Relaxed point defects in Mg2In2O5 (Pbam)

Each is one defect in a periodic cell, named by the atoms that it adds and removes. Nearby atoms may have rearranged, and its site needn't be the most stable one. Unless it was free, the lattice is the bulk crystal's, which may come from another functional.

One interstitial In atom (In25Mg24O60, charge +2, atomic moments summing to 0.8 μB), loosely relaxed in r2SCAN:
109
Lattice="0 0 9.0402 10.08 0 0 0 13.0445 0" pbc="T T T"
In 2.593 4.826 0.012
O 0.859 1.976 0.139
O 8.529 0.353 1.263
O 8.566 3.232 1.312
In 7.706 11.364 1.441
In 2.589 1.487 1.507
O 6.025 1.825 1.478
O 3.582 3.36 1.464
O 0.957 4.779 1.488
In 7.311 5.016 1.491
O 3.588 6.052 1.51
Mg 10.053 6.592 1.466
O 6.401 6.985 1.49
In 2.681 8.05 1.493
O 9.02 8.372 1.473
O 6.494 9.656 1.509
O 1.52 9.928 1.488
O 4.02 11.217 1.505
Mg 5.072 12.987 1.461
O 1.29 12.695 1.67
In 9.909 1.78 1.98
O 1.38 2.6 3.033
Mg 4.923 2.856 3.041
O 5.906 4.579 2.998
In 2.589 4.709 3.017
O 8.772 5.785 3.001
Mg 4.988 6.519 3.006
O 1.17 7.436 2.999
In 7.462 8.191 3.001
O 4.096 8.464 3.001
Mg 0.132 9.244 2.993
Mg 5.146 10.137 3.008
O 9.035 10.881 3.001
In 2.494 11.279 3.014
O 6.352 12.324 3.002
O 3.852 0.811 3.053
In 7.373 1.303 3.055
Mg 9.888 4.16 3.165
Mg 10.05 12.452 3.289
O 8.679 0.347 4.512
O 8.572 3.208 4.489
In 7.302 4.971 4.525
O 3.599 6.054 4.503
O 6.408 6.971 4.509
In 2.68 8.046 4.511
O 9.021 8.382 4.525
O 6.503 9.653 4.494
O 1.511 9.91 4.487
O 4.034 11.184 4.504
In 2.364 1.537 4.586
O 6.023 1.814 4.585
O 3.549 3.347 4.581
O 1.004 4.829 4.594
Mg 10.055 6.621 4.567
In 7.68 11.395 4.565
O 1.437 12.604 4.57
Mg 4.996 13.007 4.575
In 7.703 1.791 5.983
O 0.861 1.964 6.044
Mg 9.937 3.783 6.023
O 5.878 4.559 6.03
In 2.637 4.807 6.035
O 8.796 5.729 6.013
Mg 5.003 6.535 6.01
O 1.196 7.445 6.028
In 7.443 8.2 6.017
O 4.121 8.472 6.009
Mg 0.117 9.326 6.021
Mg 5.154 10.202 6.024
O 9.214 11.108 6.005
In 2.42 11.292 6.035
O 6.234 12.152 6.014
Mg 10.07 0.014 6.066
O 3.772 0.798 6.059
Mg 4.886 2.795 6.057
O 8.648 0.466 7.483
O 6.025 1.833 7.502
O 8.534 3.211 7.479
O 1.009 4.723 7.525
In 7.324 5.022 7.505
O 3.605 6.062 7.534
Mg 10.06 6.574 7.508
O 6.395 6.989 7.52
In 2.701 8.074 7.522
O 9.029 8.372 7.511
O 6.557 9.68 7.51
O 1.515 9.893 7.521
O 3.998 11.18 7.523
In 7.731 11.487 7.5
Mg 5.032 13.007 7.513
In 2.288 1.531 7.555
O 3.459 3.319 7.568
O 1.394 12.594 7.589
In 7.574 1.765 8.936
Mg 9.886 3.926 8.94
Mg 10.015 12.856 8.938
O 3.8 0.757 9.011
Mg 4.901 2.855 9.014
O 5.918 4.568 9.018
O 8.795 5.745 9.011
Mg 5.003 6.536 9.032
O 1.2 7.418 9.024
In 7.445 8.211 9.014
O 4.12 8.483 9.036
Mg 0.124 9.292 9.006
Mg 5.165 10.211 9.006
O 9.173 11.028 8.999
In 2.43 11.288 9.037
O 6.243 12.141 9.015

O in place of one Mg atom (In24Mg23O61, charge +2), loosely relaxed in r2SCAN:
108
Lattice="0 0 9.0402 10.08 0 0 0 13.0445 0" pbc="T T T"
Mg 0.005 0.009 0.001
O 3.793 0.822 0.002
In 7.674 1.743 0.004
Mg 4.898 2.773 0.009
Mg 9.96 3.747 0.031
O 5.913 4.571 0.017
In 2.602 4.767 0.011
Mg 5.011 6.489 0.003
O 4.207 8.479 0.01
O 9.203 11.06 0.005
In 2.458 11.38 0.003
O 6.274 12.157 0.003
Mg 5.043 0.006 1.507
O 8.687 0.47 1.505
In 2.303 1.578 1.51
O 6.083 1.818 1.507
O 8.55 3.198 1.513
O 3.568 3.327 1.507
O 1.093 4.508 1.51
In 7.391 4.997 1.511
O 3.608 6.077 1.506
O 6.494 6.99 1.507
O 9.832 7.018 1.515
In 2.709 8.068 1.498
O 9.204 8.201 1.508
O 6.71 9.648 1.507
O 1.523 9.871 1.501
O 4.042 11.191 1.506
In 7.773 11.545 1.502
O 1.418 12.589 1.507
Mg 0.006 0.011 3.011
O 3.795 0.827 3.015
In 7.671 1.74 3.011
O 0.862 1.943 3.023
Mg 4.896 2.771 3.006
Mg 9.958 3.742 2.991
O 5.906 4.57 3.002
In 2.6 4.764 3.004
Mg 5.008 6.486 3.01
O 4.193 8.478 2.996
Mg 5.182 10.288 3.026
O 9.199 11.064 3.002
In 2.456 11.378 3.008
O 6.275 12.159 3.008
O 8.757 5.667 3.111
O 1.256 7.504 3.1
In 7.354 8.244 3.084
Mg 0.21 9.391 3.101
Mg 5.044 0.007 4.516
O 8.668 0.457 4.514
In 2.305 1.546 4.517
O 6.061 1.838 4.517
O 8.536 3.179 4.525
O 3.496 3.352 4.521
O 1.003 4.711 4.521
In 7.31 4.951 4.539
O 3.605 6.074 4.517
Mg 10.074 6.527 4.484
O 6.4 6.963 4.547
In 2.768 8.099 4.526
O 9.025 8.361 4.473
O 6.555 9.699 4.534
O 1.563 9.895 4.533
O 4.027 11.217 4.521
In 7.769 11.502 4.52
O 1.4 12.585 4.523
Mg 10.076 0.007 6.027
O 3.795 0.845 6.027
In 7.641 1.699 6.028
O 0.87 1.967 6.028
Mg 4.866 2.752 6.029
Mg 9.928 3.734 6.031
O 5.885 4.544 6.029
In 2.591 4.785 6.026
O 8.795 5.692 6.031
Mg 5.014 6.507 6.026
O 1.226 7.43 6.019
In 7.459 8.231 6.026
O 4.182 8.495 6.023
Mg 0.162 9.323 6.024
Mg 5.199 10.3 6.025
O 9.203 11.071 6.026
In 2.444 11.369 6.025
O 6.283 12.2 6.027
Mg 5.042 0.008 7.537
O 8.669 0.458 7.537
In 2.307 1.546 7.537
O 6.062 1.837 7.539
O 8.541 3.183 7.543
O 3.497 3.351 7.539
O 1.007 4.713 7.534
In 7.316 4.956 7.523
O 3.614 6.074 7.528
O 6.406 6.964 7.511
In 2.774 8.101 7.521
O 6.557 9.699 7.514
O 1.569 9.896 7.505
O 4.028 11.217 7.531
In 7.771 11.504 7.534
O 1.4 12.585 7.532
Mg 0 6.529 7.574
O 9.029 8.361 7.581
O 1.283 7.5 8.933
Mg 0.217 9.386 8.943
O 0.862 1.942 9.033
O 8.775 5.67 8.963
In 7.353 8.25 8.972
Mg 5.185 10.29 9.025

O in place of one Mg atom (In24Mg23O61, charge -2), loosely relaxed in r2SCAN:
108
Lattice="0 0 9.0402 10.08 0 0 0 13.0445 0" pbc="T T T"
In 2.286 11.435 0.02
O 6.266 12.174 0.009
O 9.02 0.349 0.53
In 2.317 1.514 1.511
O 6.126 1.812 1.452
O 8.593 3.163 1.471
O 3.588 3.336 1.541
In 7.38 4.997 1.481
O 3.642 6.048 1.49
Mg 0.014 6.513 1.511
O 6.461 6.977 1.487
In 2.732 8.048 1.492
O 6.499 9.67 1.549
O 1.506 9.849 1.491
O 3.998 11.195 1.49
In 7.766 11.446 1.517
Mg 5.057 13.025 1.497
O 1.039 4.758 1.556
O 9.063 8.259 1.553
O 1.515 12.58 1.67
O 8.674 0.328 1.978
O 3.86 0.874 3.016
In 7.656 1.84 2.998
O 0.917 1.99 3.026
Mg 4.898 2.77 2.993
Mg 9.981 3.751 2.995
O 5.957 4.537 2.995
In 2.657 4.792 3
O 8.863 5.642 3.007
Mg 5.053 6.521 2.986
O 1.25 7.38 3.018
In 7.455 8.252 3.003
O 4.157 8.481 3.007
Mg 0.143 9.258 3.008
Mg 5.191 10.259 3.011
O 9.188 10.973 3.033
In 2.453 11.259 3.03
O 6.244 12.144 3.014
Mg 0.104 12.99 3.107
O 8.684 0.458 4.476
In 2.342 1.534 4.524
O 6.061 1.857 4.483
O 8.57 3.199 4.493
O 3.525 3.355 4.509
O 1.052 4.7 4.51
In 7.371 5.006 4.503
O 3.663 6.064 4.509
Mg 0.014 6.516 4.512
O 6.44 6.981 4.504
In 2.737 8.055 4.516
O 9.055 8.319 4.517
O 6.582 9.693 4.514
O 1.537 9.852 4.52
O 4.016 11.187 4.523
In 7.776 11.526 4.53
Mg 5.048 13.03 4.507
O 1.431 12.58 4.569
In 7.648 1.756 5.931
O 3.841 0.867 6.004
O 0.899 1.988 6.024
Mg 4.902 2.792 6.011
Mg 9.967 3.752 6.013
O 5.942 4.568 6.005
In 2.65 4.803 6.022
O 8.863 5.651 5.997
Mg 5.049 6.528 6.029
O 1.256 7.377 6.008
In 7.445 8.274 6.021
O 4.166 8.481 6.021
Mg 0.134 9.288 6.024
Mg 5.187 10.275 6.028
O 9.207 11.047 6.037
In 2.425 11.296 6.042
O 6.226 12.162 6.002
Mg 0.005 0.01 6.107
O 8.536 0.467 7.243
In 2.327 1.527 7.526
O 6.048 1.856 7.493
O 8.579 3.21 7.495
O 3.575 3.348 7.471
O 1.033 4.758 7.467
In 7.371 5.018 7.518
O 3.64 6.052 7.534
Mg 0.014 6.516 7.504
O 6.458 6.995 7.529
In 2.732 8.056 7.533
O 9.066 8.264 7.462
O 6.518 9.71 7.477
O 1.504 9.858 7.542
O 3.988 11.208 7.549
In 7.783 11.555 7.546
O 1.485 12.603 7.458
Mg 5.041 13.033 7.522
In 7.691 1.755 8.889
O 3.826 0.842 9.037
O 1.324 2.534 9.038
Mg 4.932 2.769 9.024
Mg 9.926 3.819 9.02
O 5.953 4.55 9.021
In 2.587 4.604 9.031
O 8.89 5.633 9.027
Mg 5.05 6.519 9.031
O 1.221 7.384 9.031
In 7.507 8.441 9.023
O 4.165 8.461 9.033
Mg 0.179 9.193 9.033
Mg 5.12 10.274 9.032
O 8.772 10.472 9.03

O in place of one Mg atom (In24Mg23O61, charge -4), loosely relaxed in r2SCAN:
108
Lattice="0 0 9.0402 10.08 0 0 0 13.0445 0" pbc="T T T"
O 8.813 5.714 -0.001
In 7.379 8.27 -0.001
In 2.222 1.521 1.447
O 8.679 3.191 1.48
In 7.338 4.912 1.499
O 3.617 6.07 1.495
O 6.422 6.938 1.503
In 2.702 8.096 1.491
O 9.016 8.295 1.505
O 6.586 9.645 1.536
O 1.411 9.834 1.486
In 7.718 11.493 1.507
Mg 4.992 13.029 1.514
O 6.015 1.826 1.609
O 3.573 3.344 1.616
O 0.99 4.869 1.637
Mg 10.065 6.563 1.557
O 4.124 11.146 1.627
O 8.593 0.377 1.718
O 1.512 12.522 1.849
O 3.797 0.835 3.036
In 7.586 1.709 2.986
O 0.881 2.008 3.012
Mg 4.861 2.712 3.015
Mg 9.95 3.749 3.018
O 5.906 4.55 3.014
In 2.627 4.731 3.005
O 8.778 5.701 3.022
Mg 5.012 6.496 2.995
O 1.198 7.43 3.027
In 7.451 8.211 3.012
O 4.15 8.446 3.012
Mg 0.137 9.307 3.015
Mg 5.221 10.243 3.014
O 9.148 11 3.008
In 2.528 11.219 2.993
O 6.277 12.164 3.047
Mg 0.01 13.007 3.045
O 8.672 0.456 4.518
In 2.302 1.456 4.519
O 6.038 1.823 4.518
O 8.523 3.184 4.519
O 3.477 3.319 4.519
O 0.999 4.713 4.519
In 7.327 4.967 4.518
O 3.619 6.037 4.519
Mg 10.072 6.517 4.519
O 6.404 6.965 4.519
In 2.713 8.031 4.518
O 9.042 8.321 4.519
O 6.583 9.656 4.519
O 1.552 9.837 4.519
O 4.069 11.144 4.519
In 7.762 11.512 4.518
O 1.386 12.547 4.518
Mg 5.02 13.021 4.519
O 3.797 0.834 6.001
O 0.881 2.009 6.025
Mg 4.861 2.712 6.022
Mg 9.95 3.749 6.02
O 5.906 4.55 6.023
In 2.627 4.731 6.032
O 8.779 5.7 6.017
Mg 5.012 6.496 6.043
O 1.198 7.43 6.01
In 7.451 8.212 6.026
O 4.15 8.446 6.025
Mg 0.137 9.307 6.023
Mg 5.221 10.243 6.023
O 9.147 11 6.029
In 2.528 11.22 6.044
O 6.277 12.163 5.99
Mg 0.01 13.006 5.991
In 7.586 1.71 6.05
O 1.512 12.524 7.188
O 8.594 0.378 7.318
O 6.015 1.825 7.427
O 3.573 3.344 7.421
O 0.991 4.87 7.401
O 4.124 11.146 7.411
In 7.338 4.912 7.539
O 3.618 6.07 7.543
Mg 10.065 6.564 7.48
O 6.422 6.938 7.535
In 2.702 8.096 7.548
O 9.015 8.295 7.532
O 6.586 9.644 7.503
In 7.718 11.494 7.53
Mg 4.992 13.029 7.523
In 2.222 1.522 7.59
O 8.68 3.191 7.559
O 1.41 9.834 7.552
O 0.636 0.753 9.039
O 3.82 0.903 9.038
In 8.841 1.538 9.039
Mg 5.099 2.636 9.038
O 1.484 2.941 9.039
Mg 10.019 4.097 9.039
In 2.705 4.635 9.039
O 5.9 4.553 9.039
Mg 5.005 6.498 9.039
O 1.198 7.371 9.039
O 4.168 8.444 9.039
Mg 0.117 9.101 9.039
Mg 4.932 10.349 9.039
O 9.131 10.855 9.038
In 1.041 11.706 9.038
O 6.245 12.088 9.039

O in place of one Mg atom (In24Mg23O61, charge +1, atomic moments summing to 0.9 μB), loosely relaxed in r2SCAN:
108
Lattice="0 0 9.0402 10.08 0 0 0 13.0445 0" pbc="T T T"
O 3.793 0.828 0.002
Mg 4.885 2.762 0.008
Mg 9.946 3.746 0.017
O 5.905 4.561 0.033
In 2.598 4.781 0.01
Mg 5.01 6.506 0.004
O 4.208 8.477 0.018
O 9.206 11.067 0.005
In 2.45 11.373 0.004
O 6.275 12.161 0.003
Mg 5.039 0.001 1.506
O 8.682 0.468 1.505
In 2.291 1.582 1.506
O 6.077 1.814 1.506
O 8.546 3.186 1.511
O 3.556 3.326 1.505
O 1.084 4.521 1.508
In 7.432 5.018 1.508
O 3.619 6.07 1.505
O 6.506 6.99 1.509
O 9.853 7.154 1.515
In 2.704 8.062 1.505
O 9.187 8.334 1.51
O 6.694 9.653 1.508
O 1.54 9.891 1.5
O 4.043 11.2 1.507
In 7.775 11.537 1.504
O 1.414 12.599 1.508
Mg 0.005 0.008 3.013
O 3.793 0.832 3.012
In 7.668 1.738 3.014
O 0.856 1.951 3.024
Mg 4.885 2.763 3.002
Mg 9.944 3.752 3.001
O 5.903 4.562 2.983
In 2.599 4.779 3.003
Mg 5.008 6.503 3.01
O 4.204 8.476 2.996
Mg 5.179 10.278 3.024
O 9.205 11.067 3.005
In 2.45 11.371 3.009
O 6.276 12.163 3.009
O 8.749 5.604 3.142
O 1.297 7.519 3.115
In 7.359 8.248 3.086
Mg 0.225 9.385 3.103
Mg 5.04 0.002 4.516
O 8.667 0.444 4.512
In 2.3 1.547 4.517
O 6.052 1.833 4.515
O 8.528 3.152 4.541
O 3.494 3.348 4.517
O 1.006 4.706 4.522
In 7.307 4.936 4.532
O 3.618 6.067 4.517
Mg 0.017 6.535 4.455
O 6.403 6.96 4.545
In 2.783 8.111 4.543
O 9.029 8.351 4.473
O 6.56 9.699 4.535
O 1.565 9.908 4.546
O 4.028 11.22 4.521
In 7.773 11.496 4.522
O 1.401 12.593 4.52
Mg 10.077 0.001 6.026
O 3.794 0.842 6.027
In 7.644 1.696 6.027
O 0.869 1.963 6.028
Mg 4.855 2.739 6.027
Mg 9.924 3.725 6.029
O 5.876 4.536 6.028
In 2.595 4.803 6.026
O 8.783 5.675 6.029
Mg 5.009 6.53 6.027
O 1.223 7.417 6.026
In 7.463 8.224 6.027
O 4.211 8.498 6.029
Mg 0.169 9.308 6.025
Mg 5.195 10.288 6.026
O 9.206 11.064 6.026
In 2.434 11.36 6.026
O 6.282 12.201 6.026
Mg 5.04 0.001 7.537
O 8.667 0.444 7.537
In 2.3 1.548 7.539
O 6.052 1.832 7.537
O 8.531 3.149 7.523
O 3.496 3.346 7.535
O 1.01 4.705 7.532
In 7.309 4.937 7.521
O 3.62 6.068 7.533
O 6.403 6.963 7.513
In 2.784 8.111 7.515
O 6.562 9.698 7.518
O 1.566 9.906 7.5
O 4.028 11.218 7.534
In 7.772 11.497 7.531
O 1.401 12.592 7.533
Mg 0.014 6.532 7.594
O 9.029 8.354 7.58
O 8.745 5.602 8.911
O 1.295 7.51 8.938
Mg 0.225 9.383 8.944
Mg 0.005 0.009 9.038
In 7.668 1.738 9.038
O 0.854 1.946 9.031
In 7.361 8.249 8.973
Mg 5.179 10.278 9.031

O in place of one Mg atom (In24Mg23O61, charge -1, atomic moments summing to 0.9 μB), loosely relaxed in r2SCAN:
108
Lattice="0 0 9.0402 10.08 0 0 0 13.0445 0" pbc="T T T"
O 3.83 0.847 0
O 1.192 2.393 0.016
In 2.287 11.426 0.022
O 6.354 12.273 0.015
O 9.49 0.777 0.494
In 2.321 1.497 1.521
O 6.141 1.805 1.454
O 8.556 3.159 1.494
O 3.554 3.329 1.528
O 1.026 4.736 1.543
In 7.359 4.989 1.49
O 3.631 6.04 1.495
Mg 0.001 6.51 1.515
O 6.453 6.976 1.487
In 2.722 8.039 1.501
O 9.055 8.28 1.542
O 6.5 9.664 1.528
O 1.518 9.842 1.493
O 4.03 11.194 1.484
In 7.761 11.403 1.512
Mg 5.057 13.032 1.492
O 8.823 0.372 1.699
O 1.537 12.56 1.683
O 3.869 0.881 3.017
In 7.662 1.795 3.002
O 0.896 1.964 3.027
Mg 4.895 2.774 3.005
Mg 9.966 3.737 3.007
O 5.932 4.545 3.001
In 2.635 4.782 3.009
O 8.843 5.653 3.011
Mg 5.038 6.513 2.995
O 1.238 7.371 3.018
In 7.458 8.226 3.005
O 4.152 8.473 3.009
Mg 0.141 9.276 3.005
Mg 5.188 10.239 3.008
O 9.199 11.035 3.016
In 2.468 11.25 3.033
O 6.308 12.192 2.987
Mg 0.107 12.957 3.101
O 8.67 0.459 4.429
Mg 5.047 -0.001 4.509
In 2.324 1.528 4.53
O 6.067 1.85 4.487
O 8.559 3.19 4.502
O 3.509 3.347 4.517
O 1.033 4.692 4.516
In 7.358 4.991 4.512
O 3.644 6.056 4.513
Mg 0.002 6.514 4.516
O 6.437 6.976 4.509
In 2.727 8.046 4.518
O 9.055 8.334 4.515
O 6.582 9.691 4.504
O 1.541 9.851 4.521
O 4.036 11.194 4.516
In 7.774 11.507 4.524
O 1.434 12.571 4.573
In 7.645 1.753 5.946
O 3.835 0.867 6.008
O 0.878 1.966 6.035
Mg 4.885 2.793 6.014
Mg 9.954 3.738 6.022
O 5.921 4.567 6.012
In 2.623 4.797 6.025
O 8.846 5.66 6.007
Mg 5.038 6.521 6.026
O 1.246 7.363 6.014
In 7.451 8.252 6.018
O 4.161 8.479 6.021
Mg 0.137 9.298 6.026
Mg 5.187 10.262 6.023
O 9.212 11.071 6.019
In 2.436 11.295 6.046
O 6.241 12.163 5.998
Mg 0.011 13.042 6.134
O 8.517 0.455 7.319
In 2.316 1.511 7.536
O 6.031 1.862 7.482
O 8.556 3.198 7.501
O 3.527 3.341 7.502
O 1.02 4.734 7.497
In 7.356 5.006 7.519
O 3.631 6.047 7.535
Mg 0.002 6.513 7.511
O 6.45 6.991 7.533
In 2.723 8.051 7.527
O 9.059 8.281 7.478
O 6.521 9.704 7.498
O 1.515 9.851 7.542
In 7.774 11.509 7.525
O 1.492 12.588 7.461
Mg 5.042 13.041 7.518
O 4.01 11.209 7.562
In 7.642 1.746 8.894
Mg 4.899 2.776 9.022
Mg 9.909 3.811 9.032
O 5.933 4.547 9.025
In 2.589 4.681 9.038
O 8.867 5.633 9.034
Mg 5.044 6.515 9.033
O 1.217 7.371 9.035
O 4.153 8.441 9.035
In 7.497 8.383 9.025
Mg 0.172 9.204 9.033
Mg 5.105 10.226 9.03
O 8.856 10.582 9.029

O in place of one Mg atom (In24Mg23O61, charge -3, atomic moments summing to 0.9 μB), loosely relaxed in r2SCAN:
108
Lattice="0 0 9.0402 10.08 0 0 0 13.0445 0" pbc="T T T"
O 0.278 1.086 0.012
Mg 4.915 10.345 -0.001
In 1 11.69 0
In 2.29 1.527 1.485
O 6.124 1.811 1.499
O 8.623 3.176 1.509
In 7.353 4.934 1.499
O 3.616 6.066 1.498
Mg 10.078 6.515 1.533
O 6.428 6.944 1.505
In 2.708 8.099 1.496
O 9.019 8.276 1.5
O 6.582 9.651 1.532
O 1.409 9.856 1.489
In 7.724 11.472 1.523
Mg 5.014 13.01 1.507
O 3.608 3.348 1.587
O 1.02 4.793 1.592
O 4.11 11.163 1.629
O 8.552 0.358 1.707
O 1.488 12.588 1.762
Mg 0.003 -0.001 3.019
O 3.845 0.863 3.02
In 7.633 1.717 3.018
O 0.91 2.007 3.017
Mg 4.904 2.735 3.004
Mg 9.958 3.745 3.015
O 5.927 4.54 3.017
In 2.648 4.742 3.006
O 8.818 5.678 3.022
Mg 5.022 6.5 2.997
O 1.212 7.412 3.017
In 7.455 8.216 3.013
O 4.156 8.45 3.011
Mg 0.141 9.289 3.017
Mg 5.206 10.247 3.022
O 9.176 11.005 3.009
In 2.497 11.241 2.977
O 6.277 12.16 3.054
O 8.702 0.454 4.519
In 2.333 1.478 4.519
O 6.062 1.825 4.518
O 8.549 3.176 4.519
O 3.508 3.322 4.518
O 1.026 4.705 4.518
In 7.352 4.971 4.519
O 3.634 6.042 4.519
Mg 0.006 6.513 4.519
O 6.423 6.96 4.518
In 2.72 8.04 4.518
O 9.049 8.318 4.519
O 6.586 9.66 4.519
O 1.549 9.843 4.519
O 4.044 11.165 4.519
In 7.779 11.504 4.518
O 1.418 12.563 4.519
Mg 5.04 13.006 4.518
Mg 0.004 -0.001 6.02
O 3.847 0.862 6.017
In 7.634 1.717 6.019
O 0.91 2.006 6.022
Mg 4.905 2.736 6.031
Mg 9.959 3.745 6.022
O 5.927 4.54 6.02
In 2.648 4.742 6.03
O 8.818 5.678 6.016
Mg 5.022 6.5 6.04
O 1.212 7.413 6.019
In 7.455 8.216 6.025
O 4.156 8.45 6.026
Mg 0.141 9.29 6.02
Mg 5.206 10.248 6.017
O 9.177 11.006 6.028
O 6.278 12.16 5.984
In 2.497 11.244 6.063
O 8.553 0.359 7.33
O 1.487 12.591 7.279
O 3.61 3.349 7.449
O 1.02 4.795 7.443
O 4.11 11.164 7.41
In 2.296 1.528 7.549
O 6.124 1.811 7.538
O 8.624 3.176 7.529
In 7.353 4.934 7.537
O 3.616 6.066 7.539
Mg 10.078 6.515 7.504
O 6.428 6.944 7.532
In 2.708 8.099 7.542
O 9.019 8.276 7.536
O 6.582 9.652 7.506
O 1.409 9.857 7.548
In 7.725 11.473 7.514
Mg 5.016 13.009 7.531
O 3.827 0.897 9.038
In 8.108 1.553 9.038
Mg 5.02 2.705 9.039
O 1.524 2.798 9.034
Mg 9.96 3.865 9.039
O 5.915 4.563 9.038
In 2.647 4.662 9.038
O 8.854 5.641 9.039
Mg 5.006 6.489 9.039
O 1.215 7.361 9.038
In 7.375 8.276 9.038
O 4.165 8.445 9.039
Mg 0.119 9.078 9.038
O 9.14 10.854 9.039
O 6.266 12.12 9.039

O in place of one In atom (In23Mg24O61, charge +1, atomic moments summing to 1.7 μB), loosely relaxed in r2SCAN:
108
Lattice="0 0 9.0402 10.08 0 0 0 13.0445 0" pbc="T T T"
O 3.786 0.82 0.003
Mg 4.808 2.631 0.025
In 2.622 4.812 0.004
Mg 4.991 6.665 0.011
O 4.137 8.514 0.009
O 9.204 11.096 0.002
O 6.278 12.169 0.001
O 5.85 4.537 0.308
O 8.676 0.489 1.505
In 2.256 1.538 1.505
O 6.063 1.809 1.505
O 8.662 3.061 1.507
O 3.483 3.31 1.505
O 1.032 4.694 1.505
O 6.613 4.744 1.506
O 3.646 6.076 1.506
Mg 9.972 6.463 1.506
O 6.368 7.091 1.506
In 2.678 8.071 1.507
O 9.083 8.359 1.507
O 6.591 9.657 1.505
O 1.529 9.892 1.505
O 4.024 11.2 1.505
In 7.768 11.486 1.504
O 1.395 12.59 1.506
Mg 5.036 12.998 1.504
O 5.85 4.536 2.704
O 3.788 0.819 3.007
In 7.642 1.705 3.035
O 0.848 1.976 3.025
Mg 4.81 2.629 2.985
Mg 9.935 3.804 3.023
In 2.624 4.81 3.007
Mg 4.992 6.665 3
O 1.26 7.38 3.025
In 7.538 8.198 3.021
O 4.14 8.514 3.002
Mg 0.167 9.324 3.015
Mg 5.2 10.244 3.015
O 9.205 11.095 3.009
In 2.437 11.329 3.013
O 6.279 12.167 3.007
Mg 0 13.039 3.024
O 8.928 5.709 3.097
In 7.458 5.041 4.448
O 8.658 0.464 4.522
In 2.304 1.555 4.521
O 6.047 1.842 4.502
O 8.527 3.182 4.498
O 3.55 3.346 4.497
O 1.071 4.683 4.539
O 3.683 6.055 4.504
Mg 0.052 6.535 4.53
O 6.443 6.944 4.475
In 2.737 8.078 4.528
O 9.083 8.371 4.536
O 6.593 9.667 4.519
O 1.542 9.883 4.524
O 4.025 11.202 4.523
In 7.767 11.489 4.522
O 1.408 12.596 4.519
Mg 5.033 13.022 4.53
Mg 10.074 0.001 6.026
O 3.803 0.866 6.025
In 7.656 1.75 6.025
O 0.864 1.964 6.025
Mg 4.912 2.797 6.025
Mg 9.953 3.749 6.026
O 6.032 4.557 6.025
In 2.649 4.811 6.025
O 8.878 5.696 6.025
Mg 5.072 6.5 6.025
O 1.28 7.365 6.024
In 7.48 8.243 6.026
O 4.197 8.457 6.025
Mg 0.155 9.336 6.026
Mg 5.193 10.24 6.025
O 9.211 11.099 6.025
In 2.427 11.331 6.025
O 6.274 12.186 6.025
O 8.658 0.465 7.527
In 2.303 1.556 7.53
O 6.047 1.844 7.548
O 1.069 4.684 7.512
O 3.682 6.055 7.547
Mg 0.052 6.536 7.521
In 2.737 8.078 7.522
O 9.086 8.373 7.514
O 6.594 9.665 7.531
O 1.542 9.883 7.527
O 4.025 11.202 7.527
In 7.766 11.488 7.529
O 1.408 12.596 7.533
Mg 5.032 13.022 7.521
O 8.528 3.184 7.557
O 3.549 3.347 7.552
In 7.457 5.041 7.604
O 6.442 6.943 7.575
In 7.64 1.704 9.016
O 0.847 1.976 9.027
Mg 9.933 3.806 9.03
O 8.924 5.724 8.952
O 1.261 7.379 9.027
In 7.545 8.186 9.03
Mg 0.168 9.325 9.038
Mg 5.203 10.239 9.035
In 2.437 11.329 9.038
Mg -0.001 13.04 9.026
